Relaxed surfaces of Ba2Au2Bi (Immm)

Miller indices refer to the conventional cell with roughly a = 5.0 Å, b = 7.0 Å, c = 9.2 Å. A slab's termination, or an adsorbate's site, needn't be the most stable one. Unless it was free, the lattice is the bulk crystal's, which may come from another functional.

A (010) slab with O added as an adsorbate (12 Au, 12 Ba, 6 Bi and 1 O atoms), relaxed in r2SCAN with the first 18 atoms held:
31
Lattice="-10.1186 0 0 -5.0593 -9.0918 0 0 0 25.4818" pbc="T T F"
Au -5.059 0 6.672
Au 0 0 6.672
Ba -12.648 -7.103 7.932
Ba -7.589 -7.103 7.932
Ba -7.589 -1.989 7.932
Ba -2.53 -1.989 7.932
Bi -10.119 -4.546 8.355
Bi -5.059 -4.546 8.355
Au -5.059 0 9.466
Au 0 0 9.466
Au -7.589 -4.546 10.118
Au -2.53 -4.546 10.118
Ba -10.119 -6.48 11.491
Ba -5.059 -6.48 11.491
Ba -10.119 -2.612 11.491
Ba -5.059 -2.612 11.491
Bi -7.589 0 11.491
Bi -2.53 0 11.491
Au -7.597 -4.562 12.879
Au -2.537 -4.529 12.879
Au -0.2 0 13.345
Au -4.989 0 13.396
Bi -5.086 -4.556 14.547
Bi -10.145 -4.536 14.547
Ba -12.676 -7.087 15.02
Ba -7.617 -2.005 15.02
Ba -7.632 -7.067 15.513
Ba -2.572 -2.024 15.513
Au -9.945 0 16.018
Au -5.312 0 16.136
O -2.158 0 16.51

A (010) slab with O added as an adsorbate (12 Au, 12 Ba, 6 Bi and 1 O atoms), relaxed in r2SCAN with the first 18 atoms held:
31
Lattice="-10.1186 0 0 -5.0593 -9.0918 0 0 0 25.4818" pbc="T T F"
Au -5.059 0 6.672
Au 0 0 6.672
Ba -12.648 -7.103 7.932
Ba -7.589 -7.103 7.932
Ba -7.589 -1.989 7.932
Ba -2.53 -1.989 7.932
Bi -10.119 -4.546 8.355
Bi -5.059 -4.546 8.355
Au -5.059 0 9.466
Au 0 0 9.466
Au -7.589 -4.546 10.118
Au -2.53 -4.546 10.118
Ba -10.119 -6.48 11.491
Ba -5.059 -6.48 11.491
Ba -10.119 -2.612 11.491
Ba -5.059 -2.612 11.491
Bi -7.589 0 11.491
Bi -2.53 0 11.491
Au -7.589 -4.546 12.898
Au -2.53 -4.546 12.962
Au -5.059 0 13.401
Au 0 0 13.401
Bi -10.034 -4.546 14.497
Bi -5.144 -4.546 14.497
Ba -7.589 -7.255 14.967
Ba -7.589 -1.837 14.967
Ba -12.648 -6.571 16.1
Ba -2.53 -2.521 16.1
Au -5.059 0 16.17
Au 0 0 16.17
O -2.53 -4.546 16.994

A (010) slab with OH added as an adsorbate (12 Au, 12 Ba, 6 Bi, 1 H and 1 O atoms), relaxed in r2SCAN with the first 18 atoms held:
32
Lattice="-10.1186 0 0 -5.0593 -9.0918 0 0 0 25.4818" pbc="T T F"
Au -5.059 0 6.672
Au 0 0 6.672
Ba -12.648 -7.103 7.932
Ba -7.589 -7.103 7.932
Ba -7.589 -1.989 7.932
Ba -2.53 -1.989 7.932
Bi -10.119 -4.546 8.355
Bi -5.059 -4.546 8.355
Au -5.059 0 9.466
Au 0 0 9.466
Au -7.589 -4.546 10.118
Au -2.53 -4.546 10.118
Ba -10.119 -6.48 11.491
Ba -5.059 -6.48 11.491
Ba -10.119 -2.612 11.491
Ba -5.059 -2.612 11.491
Bi -7.589 0 11.491
Bi -2.53 0 11.491
Au -7.575 -4.584 12.85
Au -12.653 -4.564 12.915
Au -14.971 -9.069 13.489
Au -10.322 -9.067 13.485
Bi -10.011 -4.634 14.539
Bi -5.167 -4.633 14.55
Ba -7.582 -7.384 14.9
Ba -7.585 -2.027 15.046
Ba -12.622 -6.882 15.544
Ba -2.497 -2.711 15.967
Au -4.932 -0.253 16.221
Au -10.181 -0.196 16.238
O -12.733 -4.918 17.123
H -3.281 -5.006 17.812

A (011) slab with Au2 beyond the crystal's formula (10 Au, 8 Ba and 4 Bi atoms), relaxed in r2SCAN+rVV10:
22
Lattice="5.0192 0 0 0 11.3205 0 0 0 26.6753" pbc="T T F"
Bi 2.51 6.988 8.312
Au 0 1.404 8.738
Ba 2.51 3.625 9.23
Ba 0 9.392 9.166
Au 2.51 0.372 9.529
Au 0 6.1 9.457
Au 0 4.268 11.573
Au 2.51 9.898 11.652
Ba 0 0.977 11.856
Ba 2.51 6.627 11.856
Bi 2.51 3.115 13.33
Bi 0 8.832 13.346
Ba 0 5.32 14.819
Ba 2.51 10.97 14.819
Au 0 2.049 15.023
Au 2.51 7.679 15.102
Au 0 0.254 17.146
Au 2.51 5.846 17.218
Ba 0 8.322 17.445
Ba 2.51 2.555 17.509
Au 2.51 10.543 17.937
Bi 0 4.958 18.363

A (011) slab (4 Au, 4 Ba and 2 Bi atoms), relaxed in r2SCAN+rVV10:
10
Lattice="5.0192 0 0 2.5096 5.6602 0 0 0 24.4438" pbc="T T F"
Au 2.51 3.113 7.81
Ba 5.019 5.235 7.859
Bi 5.019 1.439 9.667
Ba 2.51 3.669 11.038
Au 2.51 0.33 11.1
Au 5.019 4.384 13.343
Ba 5.019 1.046 13.406
Bi 2.51 3.275 14.777
Au 5.019 1.602 16.633
Ba 5.019 5.14 16.585

A (011) slab with Bi beyond the crystal's formula (4 Au, 4 Ba and 3 Bi atoms), relaxed in r2SCAN+rVV10:
11
Lattice="5.0192 0 0 2.5096 5.6602 0 0 0 26.6753" pbc="T T F"
Bi 5.019 1.148 8.314
Ba 2.51 3.502 9.179
Au 2.51 0.275 9.469
Au 5.019 4.2 11.662
Ba 5.019 0.921 11.858
Bi 2.51 3.143 13.338
Ba 5.019 5.366 14.817
Au 5.019 2.086 15.013
Au 5.019 0.351 17.206
Ba 2.51 2.784 17.497
Bi 5.019 5.138 18.361

A (011) slab with Bi beyond the crystal's formula (10 Au, 10 Ba and 6 Bi atoms), relaxed in r2SCAN+rVV10:
26
Lattice="5.0192 0 0 0 11.3205 0 0 0 29.8815" pbc="T T F"
Ba 0 4.621 8.033
Au 2.51 2.631 8.202
Bi 2.51 6.802 9.742
Bi 0 1.298 9.765
Ba 0 9.243 10.742
Au 2.51 0.335 10.994
Au 0 5.877 11.121
Ba 2.51 3.537 11.257
Au 2.51 9.933 13.172
Ba 0 0.912 13.413
Au 0 4.298 13.395
Ba 2.51 6.645 13.371
Bi 0 8.804 14.877
Bi 2.51 3.143 15.005
Ba 0 5.301 16.51
Au 2.51 7.648 16.487
Ba 2.51 11.035 16.469
Au 0 2.014 16.71
Ba 0 8.41 18.625
Au 2.51 6.07 18.76
Au 0 0.291 18.887
Ba 2.51 2.703 19.14
Bi 0 5.145 20.14
Bi 2.51 10.649 20.116
Au 0 9.315 21.679
Ba 2.51 7.326 21.849

A (011) slab with Ba2Bi2 beyond the crystal's formula (8 Au, 10 Ba and 6 Bi atoms), relaxed in r2SCAN+rVV10:
24
Lattice="5.0192 0 0 0 11.3205 0 0 0 29.854" pbc="T T F"
Ba 0 4.805 8.21
Bi 2.51 6.841 9.547
Bi 0 1.532 9.699
Ba 0 9.383 10.61
Au 2.51 0.45 10.924
Au 0 5.967 11.149
Ba 2.51 3.599 11.386
Au 2.51 10.002 13.049
Ba 2.51 6.74 13.318
Ba 0 0.942 13.379
Au 0 4.356 13.419
Bi 0 8.854 14.774
Bi 2.51 3.093 15.08
Au 2.51 7.59 16.435
Ba 0 5.206 16.536
Ba 2.51 11.005 16.475
Au 0 1.945 16.805
Ba 0 8.348 18.468
Au 2.51 5.98 18.705
Au 0 0.176 18.93
Ba 2.51 2.563 19.244
Bi 2.51 10.415 20.155
Bi 0 5.106 20.307
Ba 2.51 7.141 21.644

A (011) slab (8 Au, 8 Ba and 4 Bi atoms), relaxed in r2SCAN+rVV10:
20
Lattice="5.0192 0 0 0 11.3205 0 0 0 26.6753" pbc="T T F"
Bi 0 1.508 8.329
Ba 2.51 3.833 9.219
Ba 0 9.484 9.329
Au 2.51 0.532 9.491
Au 0 6.225 9.561
Au 2.51 9.944 11.519
Au 0 4.322 11.615
Ba 2.51 6.674 11.847
Ba 0 1.07 11.871
Bi 0 8.837 13.171
Bi 2.51 3.109 13.504
Ba 0 5.273 14.828
Ba 2.51 10.877 14.804
Au 2.51 7.625 15.06
Au 0 2.003 15.156
Au 2.51 5.722 17.114
Au 0 0.094 17.184
Ba 2.51 2.463 17.346
Ba 0 8.114 17.456
Bi 2.51 10.439 18.346

A (011) slab with Ba2Bi beyond the crystal's formula (10 Au, 12 Ba and 6 Bi atoms), relaxed in r2SCAN+rVV10:
28
Lattice="5.0192 0 0 0 11.3205 0 0 0 29.8815" pbc="T T F"
Au 0 8.759 7.824
Ba 2.51 10.811 7.896
Ba 0 5.446 8.029
Bi 0 1.655 9.477
Bi 2.51 7.212 9.573
Au 2.51 0.397 11.009
Ba 0 9.386 11.037
Au 0 6.032 11.136
Ba 2.51 3.678 11.151
Au 2.51 10.068 13.265
Ba 0 1.03 13.362
Au 0 4.352 13.351
Ba 2.51 6.713 13.37
Bi 0 8.845 14.881
Bi 2.51 3.101 15.001
Ba 0 5.234 16.511
Au 2.51 7.595 16.53
Ba 2.51 10.917 16.519
Au 0 1.879 16.616
Au 2.51 5.915 18.745
Ba 0 8.268 18.73
Ba 2.51 2.561 18.844
Au 0 0.229 18.872
Bi 0 4.734 20.309
Bi 2.51 10.292 20.405
Ba 2.51 6.501 21.853
Ba 0 1.136 21.985
Au 2.51 3.187 22.058

A (010) slab with Cl added as an adsorbate (12 Au, 12 Ba, 6 Bi and 1 Cl atoms), relaxed in r2SCAN with the first 18 atoms held:
31
Lattice="-10.1186 0 0 -5.0593 -9.0918 0 0 0 25.4818" pbc="T T F"
Au -5.059 0 6.672
Au 0 0 6.672
Ba -12.648 -7.103 7.932
Ba -7.589 -7.103 7.932
Ba -7.589 -1.989 7.932
Ba -2.53 -1.989 7.932
Bi -10.119 -4.546 8.355
Bi -5.059 -4.546 8.355
Au -5.059 0 9.466
Au 0 0 9.466
Au -7.589 -4.546 10.118
Au -2.53 -4.546 10.118
Ba -10.119 -6.48 11.491
Ba -5.059 -6.48 11.491
Ba -10.119 -2.612 11.491
Ba -5.059 -2.612 11.491
Bi -7.589 0 11.491
Bi -2.53 0 11.491
Au -7.589 -4.546 12.851
Au -2.53 -4.546 12.911
Au -5.059 0 13.451
Au 0 0 13.451
Bi -10.037 -4.546 14.545
Bi -5.141 -4.546 14.545
Ba -7.589 -7.18 14.984
Ba -7.589 -1.912 14.984
Ba -12.648 -6.762 15.635
Ba -2.53 -2.33 15.635
Au -5.059 0 16.22
Au 0 0 16.22
Cl -2.53 -4.546 17.592

A (010) slab with Cl added as an adsorbate (12 Au, 12 Ba, 6 Bi and 1 Cl atoms), relaxed in r2SCAN with the first 18 atoms held:
31
Lattice="-10.1186 0 0 -5.0593 -9.0918 0 0 0 25.4818" pbc="T T F"
Au -5.059 0 6.672
Au 0 0 6.672
Ba -12.648 -7.103 7.932
Ba -7.589 -7.103 7.932
Ba -7.589 -1.989 7.932
Ba -2.53 -1.989 7.932
Bi -10.119 -4.546 8.355
Bi -5.059 -4.546 8.355
Au -5.059 0 9.466
Au 0 0 9.466
Au -7.589 -4.546 10.118
Au -2.53 -4.546 10.118
Ba -10.119 -6.48 11.491
Ba -5.059 -6.48 11.491
Ba -10.119 -2.612 11.491
Ba -5.059 -2.612 11.491
Bi -7.589 0 11.491
Bi -2.53 0 11.491
Au -7.59 -4.561 12.864
Au -2.531 -4.533 12.861
Au -4.849 -0.003 13.474
Au -0.172 -0.005 13.47
Bi -10.119 -4.555 14.593
Bi -5.058 -4.55 14.593
Ba -12.648 -7.112 14.952
Ba -7.591 -2.007 14.987
Ba -7.583 -7.08 15.265
Ba -2.523 -2.024 15.256
Au -9.823 -0.005 16.191
Au -5.355 -0.014 16.182
Cl -2.548 -0.008 17.502

A (010) slab with O2H added as an adsorbate (12 Au, 12 Ba, 6 Bi, 1 H and 2 O atoms), relaxed in r2SCAN with the first 18 atoms held:
33
Lattice="-10.1186 0 0 -5.0593 -9.0918 0 0 0 25.4818" pbc="T T F"
Au -5.059 0 6.672
Au 0 0 6.672
Ba -12.648 -7.103 7.932
Ba -7.589 -7.103 7.932
Ba -7.589 -1.989 7.932
Ba -2.53 -1.989 7.932
Bi -10.119 -4.546 8.355
Bi -5.059 -4.546 8.355
Au -5.059 0 9.466
Au 0 0 9.466
Au -7.589 -4.546 10.118
Au -2.53 -4.546 10.118
Ba -10.119 -6.48 11.491
Ba -5.059 -6.48 11.491
Ba -10.119 -2.612 11.491
Ba -5.059 -2.612 11.491
Bi -7.589 0 11.491
Bi -2.53 0 11.491
Au -12.629 -4.555 12.906
Au -7.609 -4.588 12.85
Au -14.973 -9.067 13.482
Au -10.323 -9.072 13.464
Bi -5.152 -4.637 14.531
Bi -10.029 -4.636 14.559
Ba -7.59 -7.368 14.908
Ba -7.59 -2.042 15.057
Ba -12.644 -6.928 15.476
Ba -2.49 -2.646 16.026
Au -10.17 -0.176 16.233
Au -4.984 -0.203 16.204
O -12.644 -4.924 17.01
H -4.415 -4.605 17.231
O -3.638 -4.333 17.764

A (010) slab with O added as an adsorbate (6 Au, 6 Ba, 3 Bi and 1 O atoms), relaxed in RPBE with the first 10 atoms held:
16
Lattice="5.1489 0 0 0 9.2871 0 0 0 25.7561" pbc="T T F"
Au 0 0 6.623
Ba 2.574 2.052 8.004
Ba 2.574 7.235 8.004
Bi 0 4.644 8.43
Au 0 0 9.525
Au 2.574 4.644 10.229
Bi 2.574 0 11.628
Ba 0 2.656 11.628
Ba 0 6.631 11.628
Au 2.574 4.644 13.027
Au 4.385 0 13.699
Bi 0.439 4.644 14.916
Au 0.688 0 15.833
Ba 3.148 2.112 16.137
Ba 3.148 7.175 16.137
O 2.43 0 17.066

A (010) slab with O added as an adsorbate (6 Au, 6 Ba, 3 Bi and 1 O atoms), relaxed in RPBE with the first 10 atoms held:
16
Lattice="5.1489 0 0 0 9.2871 0 0 0 25.7561" pbc="T T F"
Au 0 0 6.623
Ba 2.574 2.052 8.004
Ba 2.574 7.235 8.004
Bi 0 4.644 8.43
Au 0 0 9.525
Au 2.574 4.644 10.229
Bi 2.574 0 11.628
Ba 0 2.656 11.628
Ba 0 6.631 11.628
Au 2.574 4.644 13.027
Au 0.701 0 13.765
Bi 5.142 4.644 14.522
Ba 2.568 2.593 16.294
Ba 2.568 6.694 16.294
Au 5.127 0 16.426
O 2.564 4.644 17.19

A (010) slab with CO added as an adsorbate (6 Au, 6 Ba, 3 Bi, 1 C and 1 O atoms), relaxed in RPBE with the first 10 atoms held:
17
Lattice="5.1489 0 0 0 9.2871 0 0 0 25.7561" pbc="T T F"
Au 0 0 6.623
Ba 2.574 2.052 8.004
Ba 2.574 7.235 8.004
Bi 0 4.644 8.43
Au 0 0 9.525
Au 2.574 4.644 10.229
Bi 2.574 0 11.628
Ba 0 2.656 11.628
Ba 0 6.631 11.628
Au 2.574 4.644 13.027
Au 0.001 0.001 13.718
Bi 5.146 4.629 14.824
Ba 2.571 2.038 15.246
Ba 2.574 7.2 15.331
Au 5.131 0.013 16.627
C 2.798 6.297 18.296
O 2.901 5.954 19.381
